Relaxed structures: amorphous SiO2/HfO2 with an oxide layer of 50% Li and 50% Rb

Each slab has the added oxide between SiO2 below and HfO2 above. Learned potentials melted, quenched and relaxed it. DFT then relaxed only its middle, for up to 12 steps.

A slab (Hf24Li4O100Rb4Si24), relaxed in r2SCAN:
156
Lattice="10.5 0 0 0 10.5 0 0 0 28" pbc="T T F"
O 0.8 4.905 5.242
O 2.121 7.28 5.226
O 3.674 9.359 5.531
O 4.831 1.484 5.636
O 0.813 2.128 5.588
O 10.127 7.461 5.597
O 3.021 3.514 5.703
Si 0.868 6.426 5.81
O 6.137 9.443 5.867
Si 1.425 3.586 5.99
O 0.05 10.174 6
Si 4.831 10.38 6.11
Si 3.241 7.932 6.198
Si 4.372 2.923 6.391
O 5.405 4.219 6.376
O 4.287 6.705 6.382
O 6.742 6.724 6.619
Si 9.913 8.779 6.551
Si 0.687 0.964 6.737
O 8.355 8.876 6.78
Si 6.857 8.357 6.862
Si 5.452 5.758 6.989
O 1.055 6.288 7.428
O 2.126 0.716 7.48
O 1.073 3.748 7.566
O 2.691 8.242 7.715
O 4.603 10.493 7.702
O 4.023 2.496 7.934
O 10.264 1.556 7.961
O 0.096 8.623 8.013
Si 3.498 0.993 8.332
Si 1.317 7.613 8.318
O 6.269 8.581 8.348
O 5.309 5.519 8.596
Si 0.381 2.865 8.72
Rb 6.832 2.244 9.463
O 1.656 2.544 9.683
O 9.785 3.402 9.817
O 1.201 7.042 9.799
Si 7.012 8.508 9.822
O 3.695 1.122 9.929
Si 4.564 5.343 10.028
O 7.824 7.067 9.998
O 3.902 3.883 10.121
O 7.804 9.871 10.183
O 3.617 6.585 10.349
Si 3.046 2.561 10.492
O 5.854 5.324 11.001
O 5.973 8.062 11.044
Si 2.228 7.116 11.062
Si 6.797 6.622 11.235
O 8.884 1.486 11.28
Si 9.613 2.94 11.447
O 2.175 8.703 11.374
O 10.025 9.553 11.638
Si 8.607 10.376 11.621
O 1.598 0.565 11.967
O 3.113 2.49 12.086
O 0.511 2.834 12.229
O 8.686 4.012 12.237
O 1.889 6.21 12.307
Si 1.068 9.57 12.284
O 7.475 6.292 12.624
Rb 4.489 9.92 12.632
Si 1.747 1.903 12.87
O 7.661 10.182 12.858
Si 7.822 4.876 13.413
Li 4.494 3.494 13.472
O 6.564 3.874 13.765
O 1.153 9.174 13.779
O 3.054 4.462 13.898
Si 2.517 5.956 13.879
O 3.776 7.001 14.089
Rb 9.246 8.079 14.159
O 1.895 1.788 14.417
Li 7.066 0.109 14.617
Rb 0.057 3.735 14.725
O 8.534 5.387 14.715
O 1.244 6.267 14.828
O 5.05 2.247 15.093
Si 6.492 3.011 15.238
Li 2.215 8.985 15.233
O 7.657 1.882 15.312
O 4.669 9.551 15.3
Li 2.998 3.247 15.38
Hf 4.708 7.648 15.783
O 6.602 7.072 15.967
O 6.709 4.173 16.386
O 2.427 4.669 16.648
O 2.772 7.56 16.588
Hf 4.604 0.692 16.686
O 9.823 7.407 16.672
O 6.729 10.126 16.677
O 10.02 2.186 16.83
Hf 8.198 6.122 16.817
O 2.64 10.149 16.754
O 9.945 4.94 16.909
Hf 1.138 6.26 16.911
O 9.892 10.221 16.879
O 3.116 2.08 17.126
Hf 8.236 1.062 17.195
Hf 1.169 1.023 17.29
O 5.987 1.884 17.614
O 4.802 7.891 17.91
Hf 2.797 3.743 18.312
O 8.003 7.696 18.298
Hf 2.875 8.812 18.271
Hf 9.841 8.765 18.275
Hf 6.465 8.967 18.326
Hf 6.447 3.64 18.373
Hf 9.958 3.603 18.358
O 1.121 7.73 18.463
O 8.232 2.503 18.598
O 1.158 2.466 18.697
O 4.65 4.561 18.736
O 8.014 5.047 18.655
O 4.592 10.287 18.654
O 1.165 5.035 18.822
O 1.142 10.238 18.833
O 8.164 10.241 18.847
O 2.886 3.822 20.445
O 6.383 3.823 20.447
O 9.885 3.818 20.449
O 2.885 9.07 20.461
O 6.384 9.071 20.461
O 9.884 9.067 20.46
O 2.886 1.096 20.648
O 2.885 6.348 20.646
O 9.888 6.346 20.647
O 6.388 1.096 20.651
O 9.886 1.091 20.653
O 6.391 6.348 20.651
Hf 1.136 5.233 20.931
Hf 4.636 5.236 20.931
Hf 8.138 5.234 20.934
Hf 1.137 10.481 20.945
Hf 4.636 10.483 20.945
Hf 8.135 10.481 20.947
Hf 2.887 2.572 22.03
Hf 6.387 2.571 22.032
Hf 9.887 2.567 22.033
Hf 2.887 7.815 22.04
Hf 6.388 7.817 22.042
Hf 9.888 7.814 22.04
O 1.139 3.862 22.402
O 4.633 3.864 22.402
O 8.132 3.86 22.404
O 1.137 9.109 22.416
O 4.635 9.109 22.416
O 8.132 9.108 22.418
O 1.137 1.423 22.463
O 4.637 1.425 22.461
O 8.137 1.422 22.466
O 1.136 6.668 22.462
O 4.636 6.669 22.46
O 8.142 6.667 22.465

A slab (Hf24Li4O100Rb4Si24), relaxed in r2SCAN:
156
Lattice="10.5 0 0 0 10.5 0 0 0 28" pbc="T T F"
O 0.289 7.352 5.107
O 8.168 8.371 5.106
O 5.524 9.154 5.237
O 7.539 0.433 5.266
O 8.546 5.795 5.315
O 2.95 8.216 5.312
O 7.878 3.098 5.641
Si 9.219 7.242 5.64
Si 7.068 9.426 5.707
O 3.415 0.221 5.968
O 9.895 1.526 6.034
O 10.325 4.081 6.012
Si 1.636 7.568 6.034
Si 4.06 9.236 5.967
Si 8.265 1.59 6.143
Si 8.732 4.411 6.134
O 1.94 2.366 6.161
Si 0.412 2.685 6.577
O 2.099 6.208 6.806
Si 2.875 1.327 7.011
O 1.203 8.597 7.223
O 9.375 7.399 7.257
O 7.112 9.356 7.339
O 4.313 8.902 7.518
O 7.849 1.303 7.721
O 4.19 2.051 7.657
O 8.316 4.594 7.678
Si 10.303 8.498 8.021
O 9.588 9.929 7.971
O 1.874 0.763 8.201
O 0.317 2.795 8.206
O 5.764 4.244 8.207
O 3.12 4.274 8.232
Si 2.657 5.803 8.281
Si 8.041 10.284 8.307
Si 4.426 3.384 8.56
O 3.954 6.67 8.737
Si 7.207 4.716 8.876
Si 4.148 8.291 8.987
Si 0.961 1.714 9.223
O 1.381 5.805 9.247
O 7.085 6.166 9.47
O 10.377 7.93 9.546
O 7.707 9.887 9.823
Li 8.301 7.354 9.945
O 5.431 8.625 9.936
O 2.889 8.831 9.852
O 10.397 0.852 10.13
O 4.5 3.114 10.14
O 7.567 3.611 10.073
Si 0.595 6.662 10.334
O 1.817 2.513 10.353
O 5.639 0.744 10.562
Si 6.301 9.788 10.656
O 9.881 5.842 10.984
Si 5.009 2.065 11.247
Rb 4.949 5.917 11.337
O 1.737 7.101 11.408
Si 2.375 8.643 11.417
Si 0.073 0.247 11.638
O 0.976 9.439 11.559
Si 7.595 3.597 11.708
O 3.631 1.502 11.918
Si 2.151 2.268 11.928
O 6.094 2.901 12.134
O 8.529 7.691 12.062
O 7.569 5.204 12.167
O 6.702 9.434 12.176
Si 8.959 6.1 12.339
O 9.192 10.328 12.411
O 0.978 1.272 12.528
O 8.755 2.887 12.507
O 3.427 8.888 12.552
O 2.212 3.473 12.949
Si 8.166 9.082 12.859
Li 3.983 0.055 13.422
Li 8.27 1.449 13.526
O 9.688 5.84 13.683
Li 9.847 4.012 14.012
Rb 1.892 6.361 14.145
O 8.149 8.909 14.433
O 4.058 1.713 14.489
O 6.909 0.831 14.573
Rb 6.414 6.381 14.594
Hf 2.447 2.91 14.986
O 3.649 4.394 15.332
Hf 5.732 2.164 15.445
O 0.74 3.976 15.362
O 6.981 3.758 15.665
Rb 0.507 9.754 15.792
Hf 7.244 9.857 16.134
O 5.862 8.397 16.307
O 1.992 1.469 16.382
O 8.8 0.495 16.807
O 5.858 0.692 16.833
O 9.202 5.958 16.932
O 2.132 6.115 16.922
O 5.677 5.734 17.143
Hf 0.442 4.779 17.198
O 4.703 2.961 17.35
Hf 3.829 4.794 17.332
Hf 7.614 4.585 17.4
O 9.494 3.433 17.633
O 7.741 8.5 17.919
O 2.069 3.674 17.974
Hf 5.792 7.532 18.113
O 0.459 8.316 18.136
Hf 2.106 1.718 18.345
O 3.912 8.283 18.275
Hf 8.945 1.626 18.421
O 7.197 3.008 18.507
Hf 9.247 7.31 18.525
Hf 5.64 1.646 18.601
Hf 2.209 7.34 18.569
O 0.344 0.951 18.906
O 3.792 0.839 18.994
O 3.704 5.804 19.049
O 0.371 5.87 19.015
O 7.46 6.024 18.951
O 7.31 0.556 19.079
O 2.089 7.157 20.646
O 5.596 7.154 20.648
O 9.098 7.154 20.648
O 2.097 1.908 20.652
O 5.593 1.905 20.65
O 9.096 1.903 20.65
O 2.094 4.63 20.841
O 5.596 4.628 20.842
O 9.096 4.625 20.837
O 2.096 9.882 20.843
O 5.595 9.878 20.84
O 9.096 9.878 20.839
Hf 0.346 0.498 21.133
Hf 3.846 0.499 21.134
Hf 7.346 0.496 21.132
Hf 0.344 5.748 21.13
Hf 3.845 5.746 21.129
Hf 7.347 5.745 21.13
Hf 2.095 3.163 22.234
Hf 5.595 3.161 22.233
Hf 9.095 3.161 22.232
Hf 2.094 8.411 22.23
Hf 5.595 8.411 22.23
Hf 9.096 8.41 22.231
O 0.346 1.87 22.605
O 3.846 1.871 22.607
O 7.345 1.869 22.602
O 0.345 7.119 22.604
O 3.841 7.121 22.597
O 7.347 7.119 22.6
O 0.343 4.312 22.659
O 3.845 4.313 22.659
O 7.347 4.312 22.66
O 0.344 9.562 22.66
O 3.846 9.561 22.659
O 7.344 9.56 22.659

A slab (Hf24Li4O100Rb4Si24), relaxed in r2SCAN:
156
Lattice="10.5 0 0 0 10.5 0 0 0 29" pbc="T T F"
O 8.62 4.161 5.433
O 5.714 4.137 5.625
O 0.747 5.16 5.591
O 2.702 7.331 5.718
O 5.277 7.773 5.905
O 7.341 6.293 6.042
O 3.892 2.138 6.053
Si 7.195 4.681 6.103
O 3.81 9.864 6.23
Si 10.064 4.243 6.253
O 3.202 4.806 6.341
Si 2.022 5.938 6.308
Si 4.367 3.67 6.476
Si 3.845 8.242 6.473
O 0.061 2.708 6.602
O 7.486 8.92 6.691
Si 6.628 7.547 6.759
O 9.301 0.423 6.871
Si 3.911 0.792 7.011
Si 8.727 9.537 7.522
O 7.202 4.192 7.641
O 9.757 8.275 7.604
Si 9.943 1.676 7.726
O 9.688 4.899 7.704
O 1.394 6.51 7.69
O 2.667 0.768 8.021
O 5.21 1.019 8.007
O 4.679 3.568 8.065
O 3.847 7.892 8.077
O 6.277 7.185 8.325
Si 0.535 7.675 8.411
Si 8.517 4.153 8.561
O 8.979 2.593 8.678
O 1.433 8.998 8.655
O 0.371 0.977 8.857
Si 5.148 2.332 8.993
O 8.257 10.079 8.973
Si 1.675 0.043 9.059
Si 4.896 7.31 9.183
O 6.476 2.735 9.837
O 0.095 7.025 9.819
O 8.29 5.021 9.863
O 4.359 6.006 9.991
O 4.153 1.819 10.169
O 5.079 8.498 10.259
O 2.154 0.262 10.583
Si 8.332 10 10.602
O 9.911 9.972 11.047
O 7.684 8.654 11.138
O 2.008 5.78 11.249
Si 3.467 0.894 11.306
O 7.721 0.928 11.275
Si 0.565 6.524 11.28
Si 6.985 2.39 11.353
Si 8.428 5.124 11.465
Si 3.616 5.881 11.456
Rb 0.206 2.227 11.723
O 10.025 5.358 11.793
Si 4.834 8.63 11.847
O 8.027 3.562 11.885
O 7.596 6.343 12.041
O 4.184 10.124 12.014
O 4.109 4.54 12.225
O 3.892 7.31 12.226
O 0.616 7.817 12.245
O 5.746 2.404 12.397
O 3.144 1.992 12.474
Si 10.341 9.275 12.497
Si 7.593 7.902 12.768
O 6.039 8.57 12.89
Si 4.341 3.076 12.996
O 8.942 8.857 13.22
O 0.695 10.292 13.325
Li 1.918 0.58 14.325
O 7.557 7.274 14.313
O 4.317 3.13 14.558
Rb 7.487 0.438 14.862
Rb 3.895 7.878 15.17
Rb 0.443 7.278 15.418
Li 4.213 4.693 15.591
O 2.508 0.451 15.965
Li 3.85 1.93 16.176
Hf 7.228 7.153 16.202
O 6.1 8.949 16.205
O 2.663 5.514 16.266
O 5.846 5.703 16.303
O 8.893 5.965 16.515
O 4.179 3.443 17.691
Hf 2.545 10.249 17.735
O 7.53 0.655 17.759
O 4.471 0.785 17.769
O 7.677 3.463 17.814
O 7.948 8.446 17.753
O 3.954 8.742 17.824
O 0.806 9.133 17.767
O 0.621 4.014 17.975
Hf 5.913 4.625 18.037
Hf 5.999 9.907 17.983
Hf 2.598 4.913 18.068
Hf 9.207 4.892 18.138
Li 9.257 10.129 18.253
O 4.462 5.838 18.791
O 7.309 5.876 18.774
O 2.233 1.291 19.022
O 2.102 6.627 19.028
O 9.655 1.281 19.166
O 9.755 6.542 19.194
Hf 7.722 2.024 19.309
Hf 4.277 2.138 19.39
Hf 3.955 7.63 19.448
Hf 0.671 8.019 19.409
Hf 0.643 2.549 19.471
Hf 7.948 7.604 19.501
O 5.949 8.57 19.695
O 5.962 0.99 19.756
O 5.862 3.544 19.829
O 2.508 3.663 19.91
O 9.361 3.713 19.935
O 2.441 9.014 19.966
O 9.421 9 19.968
O 0.679 2.485 21.559
O 4.178 2.491 21.556
O 7.686 2.485 21.558
O 0.682 7.734 21.566
O 4.181 7.739 21.564
O 7.69 7.734 21.567
O 0.681 5.013 21.759
O 4.182 5.017 21.751
O 7.683 5.014 21.756
O 0.678 10.262 21.762
O 4.18 10.264 21.756
O 7.682 10.261 21.76
Hf 2.431 3.903 22.04
Hf 5.931 3.904 22.039
Hf 9.432 3.9 22.044
Hf 2.428 9.151 22.049
Hf 5.93 9.152 22.048
Hf 9.432 9.149 22.052
Hf 0.679 1.24 23.146
Hf 4.179 1.24 23.14
Hf 7.68 1.238 23.145
Hf 4.183 6.487 23.146
Hf 7.685 6.485 23.15
Hf 0.682 6.486 23.151
O 2.429 2.535 23.515
O 5.928 2.534 23.51
O 9.429 2.534 23.52
O 2.43 7.783 23.523
O 5.933 7.783 23.52
O 9.435 7.781 23.529
O 2.43 0.094 23.571
O 5.928 0.094 23.569
O 9.428 0.092 23.575
O 2.435 5.34 23.568
O 5.932 5.341 23.567
O 9.431 5.339 23.572

A slab (Hf24Li4O100Rb4Si24), relaxed in r2SCAN:
156
Lattice="10.5 0 0 0 10.5 0 0 0 28" pbc="T T F"
O 6.755 5.609 5.088
O 3.919 6.022 5.078
O 9.316 6.219 5.096
O 10.026 8.776 5.095
O 8.464 3.611 5.263
O 1.366 6.71 5.261
O 8.96 0.891 5.477
Si 8.218 5.173 5.662
Si 10.4 7.28 5.662
O 2.693 2.35 5.775
O 5.055 3.831 5.829
Si 5.292 5.45 5.762
O 0.951 0.298 5.942
Si 9.948 10.167 5.945
Si 2.692 6.386 6.113
Si 8.991 2.382 6.182
Si 4.161 2.634 6.447
O 4.995 1.237 6.47
Si 1.38 1.749 6.541
O 0.071 2.704 6.454
O 3.12 7.67 7.007
O 5.401 6.365 7.129
O 5.299 9.043 7.081
O 2.547 5.173 7.206
O 8.339 5.241 7.281
O 10.437 7.407 7.293
O 9.418 9.768 7.443
O 8.08 2.36 7.535
Si 5.199 0.071 7.596
Si 4.609 7.704 7.664
O 3.86 3.095 7.969
O 1.715 1.569 8.104
O 6.625 0.3 8.303
Si 9.597 8.398 8.293
Si 3.162 4.442 8.533
O 3.906 0.121 8.574
O 8.208 7.57 8.562
Si 8.342 5.941 8.721
Si 7.61 1.514 8.835
Si 2.543 0.774 9.222
O 4.686 7.686 9.295
O 1.831 4.126 9.449
O 4.263 5.166 9.438
O 8.979 0.984 9.546
O 7.179 5.243 9.582
O 9.689 5.786 9.633
O 10.422 8.533 9.634
O 1.161 0.134 9.834
O 6.686 2.291 9.91
Si 4.373 6.475 10.412
Si 10.324 0.882 10.466
O 3.165 1.559 10.453
O 0.294 2.396 10.868
Si 1.249 3.735 10.908
Rb 6.995 9.274 10.993
Si 6.987 5.296 11.191
Si 9.836 6.05 11.24
Si 0.432 8.869 11.188
O 5.761 6.351 11.381
O 3.171 6.657 11.364
O 9.955 10.206 11.55
Si 6.498 2.321 11.565
O 0.391 4.897 11.684
O 10.228 7.492 11.848
O 1.815 9.057 11.847
Si 3.363 2.128 11.935
O 2.534 3.533 11.886
O 6.792 3.9 11.923
O 8.339 5.886 11.888
O 4.942 2.255 12.108
O 7.353 1.218 12.26
Li 3.247 8.208 12.301
O 2.666 1.307 13.114
Li 5.896 7.275 13.745
O 4.454 8.364 13.734
Rb 2.539 5.422 13.81
Rb 9.695 9.207 14.342
Rb 6.585 0.789 14.836
Si 2.578 1.268 14.753
Li 8.291 5.574 14.918
O 7.26 7.045 14.937
O 1.486 0.109 15.183
O 3.925 0.485 15.23
Hf 3.569 8.962 15.304
O 2.196 2.738 15.354
O 2.117 7.572 15.456
O 5.013 8.373 16.633
O 8.272 5.07 16.689
O 5.285 2.467 16.823
Hf 6.866 7.2 16.841
O 0.008 1.865 16.978
O 0.661 5.358 16.984
O 5.617 5.433 17.012
O 10.493 8.854 17.02
O 7.803 1.946 17.088
O 7.651 9.051 17.063
Hf 1.122 0.137 17.234
Hf 1.434 3.363 17.208
Hf 1.392 7.302 17.296
Hf 6.878 3.682 17.389
O 2.62 9.261 17.513
Li 6.903 0.21 17.738
O 2.451 1.536 17.851
O 3.116 3.957 18.127
Hf 4.29 2.055 18.403
Hf 9.483 5.343 18.447
O 3.044 6.936 18.38
O 8.236 6.993 18.438
Hf 4.296 8.769 18.527
Hf 9.177 1.855 18.582
Hf 4.38 5.447 18.567
Hf 9.076 8.919 18.553
O 5.123 0.138 18.795
O 0.284 3.605 18.948
O 8.229 3.731 18.908
O 0.189 0.109 19.012
O 8.183 0.16 19.029
O 0.207 7.107 19.006
O 5.547 7.218 19.011
O 5.545 3.678 19.058
O 4.314 1.895 20.662
O 9.565 1.9 20.66
O 4.318 5.395 20.663
O 9.568 5.401 20.661
O 4.32 8.9 20.665
O 9.572 8.893 20.663
O 1.589 1.894 20.856
O 6.839 1.896 20.859
O 1.593 5.395 20.858
O 6.843 5.396 20.856
O 1.598 8.894 20.856
O 6.845 8.893 20.858
Hf 0.478 0.143 21.143
Hf 5.726 0.144 21.147
Hf 0.475 3.645 21.143
Hf 5.725 3.646 21.146
Hf 0.477 7.146 21.146
Hf 5.729 7.145 21.147
Hf 3.061 1.893 22.245
Hf 8.31 1.895 22.244
Hf 3.061 5.393 22.246
Hf 8.312 5.396 22.246
Hf 3.064 8.894 22.248
Hf 8.314 8.894 22.246
O 4.355 0.146 22.62
O 9.604 0.147 22.611
O 4.352 3.644 22.615
O 9.602 3.648 22.612
O 4.355 7.142 22.616
O 9.606 7.145 22.618
O 1.913 0.143 22.672
O 7.164 0.144 22.673
O 1.911 3.643 22.672
O 7.162 3.647 22.673
O 1.914 7.145 22.676
O 7.165 7.145 22.675

A slab (Hf24Li4O100Rb4Si24), relaxed in r2SCAN:
156
Lattice="10.5 0 0 0 10.5 0 0 0 29" pbc="T T F"
O 9.346 1.275 5.549
O 10.116 6.56 5.535
O 10.09 9.16 5.465
O 9.196 4.045 5.681
O 2.081 8.043 5.775
Si 0.441 7.893 6.046
O 7.469 5.895 6.215
Si 9.2 10.285 6.241
Si 9.087 5.543 6.326
O 7.614 9.796 6.338
O 4.703 9.292 6.365
O 5.853 1.203 6.531
Si 9.341 2.633 6.47
O 4.55 5.86 6.522
Si 3.198 8.731 6.847
Si 6.062 10.117 6.877
O 5.995 3.833 6.992
Si 6.083 5.442 6.989
O 8.076 2.392 7.45
O 0.166 2.857 7.372
O 2.293 9.936 7.441
Si 6.465 2.39 7.474
O 10.027 10.475 7.646
Si 3.392 6.002 7.723
O 0.282 7.858 7.688
O 1.754 5.787 7.79
O 9.614 5.577 7.903
O 3.493 7.612 8
Si 1.002 10.329 8.341
O 6.267 6.156 8.431
Si 0.398 6.431 8.498
O 6.15 9.936 8.493
O 3.85 4.76 8.693
O 1.461 1.271 8.922
Si 0.568 2.601 8.914
O 6.029 2.026 8.992
O 1.587 3.705 9.554
O 7.786 4.095 9.56
Si 6.385 0.621 9.686
Si 7.329 5.719 9.69
O 0.827 9.456 9.722
O 9.868 2.576 9.94
O 8.289 6.939 9.855
O 0.372 6.644 10.046
Si 2.979 4.354 10.073
O 7.846 1.131 10.197
Li 9.47 8.181 10.175
Si 8.32 2.747 10.347
Rb 4.819 7.834 10.426
O 5.471 0.236 10.936
O 2.593 5.742 10.855
O 6.361 5.607 10.982
O 3.023 10.083 11.092
O 3.689 3.443 11.192
Si 1.461 9.606 11.268
Si 1.278 6.52 11.406
O 1.614 8.041 11.746
O 8.329 3.028 11.931
Si 4.251 0.085 12.027
O 0.596 10.407 12.279
O 0.232 5.781 12.41
O 5.839 2.968 12.628
Si 6.332 5.932 12.563
Rb 0.545 2.531 12.692
Si 4.242 3.048 12.709
O 3.824 1.434 12.806
O 6.641 7.516 12.822
O 4.803 5.683 12.889
O 4.697 9.381 13.008
Si 7.326 3.294 13.195
O 7.322 4.94 13.424
O 2.145 6.43 13.743
Si 5.789 8.467 13.881
O 3.599 3.775 14.002
Si 0.646 5.824 14.012
O 7.763 2.445 14.453
O 6.864 9.491 14.501
Hf 3.745 5.795 14.626
O 0.547 4.381 14.738
O 4.93 7.484 14.835
Rb 0.703 9.344 14.843
O 10.326 6.722 15.093
Hf 7.631 0.317 15.767
Li 7.391 3.117 16.144
Rb 2.69 2.066 16.191
O 9.43 1.118 16.252
O 6.15 1.385 16.338
O 2.834 6.08 16.402
Hf 10.3 5.191 16.547
O 8.532 5.051 17.333
O 7.795 9.527 17.289
O 0.631 3.589 17.506
O 1.024 8.69 17.634
O 4.579 3.547 17.666
Hf 2.519 7.328 17.923
O 4.324 8.157 17.869
Hf 9.884 1.935 17.995
O 7.766 2.635 18.029
O 0.542 6.129 18.15
Li 9.972 7.681 18.087
O 4.042 0.642 18.221
Hf 5.612 1.873 18.186
Li 5.995 7.305 18.191
O 1.124 0.997 18.295
O 6.211 5.623 18.936
Hf 7.763 4.306 19.131
O 9.4 0.535 19.347
Hf 1.167 4.487 19.325
Hf 4.49 4.633 19.288
O 2.837 5.863 19.286
Hf 4.542 9.583 19.273
Hf 7.867 9.694 19.284
Hf 0.763 9.85 19.263
O 6.28 0.423 19.433
O 9.736 3.541 19.694
O 9.617 8.5 19.708
O 2.602 8.799 19.749
O 6.058 3.225 19.815
O 2.702 3.343 19.779
O 6.262 8.411 19.757
O 0.909 4.476 21.411
O 4.425 4.472 21.413
O 7.914 4.478 21.414
O 0.914 9.728 21.414
O 4.426 9.723 21.418
O 7.926 9.727 21.416
O 4.418 1.946 21.602
O 0.915 1.952 21.605
O 7.915 1.951 21.607
O 0.92 7.202 21.6
O 4.423 7.199 21.606
O 7.921 7.2 21.611
Hf 2.666 3.066 21.892
Hf 6.167 3.069 21.897
Hf 9.664 3.07 21.895
Hf 2.671 8.318 21.897
Hf 6.174 8.318 21.9
Hf 9.671 8.322 21.898
Hf 0.915 0.485 22.996
Hf 4.419 0.485 22.997
Hf 7.918 0.484 22.997
Hf 0.917 5.735 22.991
Hf 4.42 5.732 22.994
Hf 7.92 5.732 22.998
O 2.667 1.634 23.422
O 6.164 1.636 23.426
O 9.666 1.636 23.424
O 2.667 4.443 23.357
O 6.169 4.443 23.37
O 9.665 4.444 23.366
O 2.668 6.882 23.422
O 6.168 6.884 23.428
O 9.674 6.885 23.424
O 2.668 9.693 23.365
O 6.175 9.694 23.369
O 9.671 9.694 23.371

A slab (Hf24Li4O100Rb4Si24), relaxed in r2SCAN:
156
Lattice="10.5 0 0 0 10.5 0 0 0 28" pbc="T T F"
O 8.869 8.301 5.084
O 10.175 5.834 5.205
O 0.759 0.532 5.341
O 6.502 7.397 5.331
O 6.655 10.052 5.334
O 0.396 3.266 5.387
O 6.299 2.237 5.47
O 8.28 4 5.485
O 0.887 8.255 5.646
Si 7.415 8.677 5.728
Si 10.03 7.358 5.772
Si 9.808 4.388 5.879
O 5.803 4.938 5.883
Si 6.811 3.659 6.077
Si 0.844 1.93 6.192
Si 6.358 0.833 6.315
Si 0.954 9.727 6.327
Si 6.037 6.415 6.526
O 2.39 1.992 6.755
O 4.859 0.7 7.031
O 2.43 9.941 6.995
O 7.738 0.859 7.214
O 4.779 7.23 7.168
O 9.678 7.114 7.335
O 10.159 9.803 7.349
O 10.222 1.77 7.391
O 7.6 8.695 7.37
Si 3.263 0.778 7.465
O 9.866 4.404 7.494
O 6.827 3.411 7.673
O 7.197 6.24 7.685
Si 9.21 0.554 7.861
Si 8.287 7.394 8.103
O 2.878 5.903 8.235
O 4.265 3.652 8.492
Si 3.914 7.117 8.511
O 1.665 3.753 8.567
Si 0.083 3.803 8.845
O 2.956 8.41 8.866
Si 5.853 3.561 8.975
O 3.305 0.607 9.067
Si 2.972 4.491 9.073
O 9.082 0.402 9.469
O 8.552 7.58 9.651
O 10.482 2.446 9.763
O 4.884 7.058 9.783
Si 2.671 9.731 9.825
O 6.254 2.32 9.938
O 6.119 4.884 9.876
O 10.107 4.941 9.879
O 1.08 10.32 9.981
Si 10.406 0.918 10.317
Rb 6.203 9.87 10.323
O 3.01 4.565 10.745
Si 5.669 6.112 10.825
O 8.187 3.648 11.189
O 3.341 9.539 11.22
Si 9.468 4.616 11.326
Si 8.407 7.413 11.278
Si 6.994 2.551 11.42
O 6.822 7.04 11.43
Rb 3.171 1.587 11.779
O 10.323 1.131 11.935
O 9.141 6.092 11.893
O 7.396 1.181 12.098
O 4.769 5.811 12.133
O 8.797 8.688 12.071
O 5.822 3.374 12.196
O 0.058 3.853 12.219
Si 3.288 5.037 12.369
Rb 1.135 8.295 12.589
Li 8.73 10.377 12.68
Si 10.401 2.443 13.017
O 2.194 5.861 13.111
O 3.668 3.662 13.46
Si 5.292 3.357 13.729
O 1.278 2.283 13.796
O 9.076 2.552 13.914
Rb 6.79 7.021 14.244
O 5.674 1.874 14.26
O 5.942 4.449 14.66
O 2.39 8.948 14.831
O 8.668 10.443 14.774
Hf 7.577 1.626 14.873
Hf 2.247 3.347 15.229
Li 3.118 7.242 15.204
O 1.135 4.667 16.105
O 3.91 3.364 16.338
O 4.383 6.105 16.344
Hf 2.372 10.055 16.344
O 1.845 1.709 16.363
O 7.481 2.969 16.436
O 7.102 8.526 16.477
O 7.098 0.518 16.632
O 4.177 0.555 16.602
O 7.38 5.707 16.621
Hf 5.679 4.535 16.707
Hf 8.84 9.76 16.731
Li 8.676 4.375 16.846
O 0.363 10.175 16.857
Hf 5.513 9.585 17.247
O 3.559 8.612 17.263
O 9.909 3.054 17.68
O 9.185 8.187 17.879
Hf 3.678 2.048 18.002
Hf 0.68 4.642 18.049
Hf 0.518 1.458 18.066
Hf 7.549 7.028 18.056
Hf 7.236 1.87 18.167
O 5.559 2.971 18.2
Hf 4.043 6.865 18.154
O 9.05 0.584 18.459
O 1.96 3.093 18.5
O 5.748 8.108 18.542
O 2.298 0.449 18.604
O 5.662 5.596 18.593
O 9.34 5.553 18.575
O 2.245 5.889 18.593
O 5.802 0.441 18.688
Li 0.221 8.108 18.858
O 0.469 1.677 20.255
O 3.972 1.672 20.255
O 7.477 1.676 20.259
O 0.473 6.927 20.267
O 3.975 6.922 20.264
O 7.48 6.925 20.263
O 3.978 9.645 20.449
O 0.476 4.4 20.463
O 3.972 4.396 20.453
O 7.477 4.399 20.458
O 0.477 9.647 20.455
O 7.481 9.647 20.453
Hf 2.227 0.262 20.735
Hf 5.729 0.263 20.738
Hf 9.228 0.266 20.741
Hf 5.725 5.513 20.744
Hf 2.225 5.514 20.751
Hf 9.227 5.516 20.751
Hf 0.474 2.924 21.845
Hf 3.973 2.924 21.84
Hf 7.475 2.927 21.845
Hf 3.978 8.178 21.845
Hf 7.479 8.179 21.846
Hf 0.477 8.181 21.85
O 2.223 1.631 22.206
O 5.724 1.632 22.211
O 9.225 1.634 22.216
O 2.227 6.886 22.221
O 5.73 6.883 22.216
O 9.226 6.886 22.225
O 2.226 4.073 22.278
O 5.721 4.073 22.268
O 9.224 4.075 22.277
O 2.23 9.328 22.268
O 5.728 9.325 22.267
O 9.228 9.33 22.273
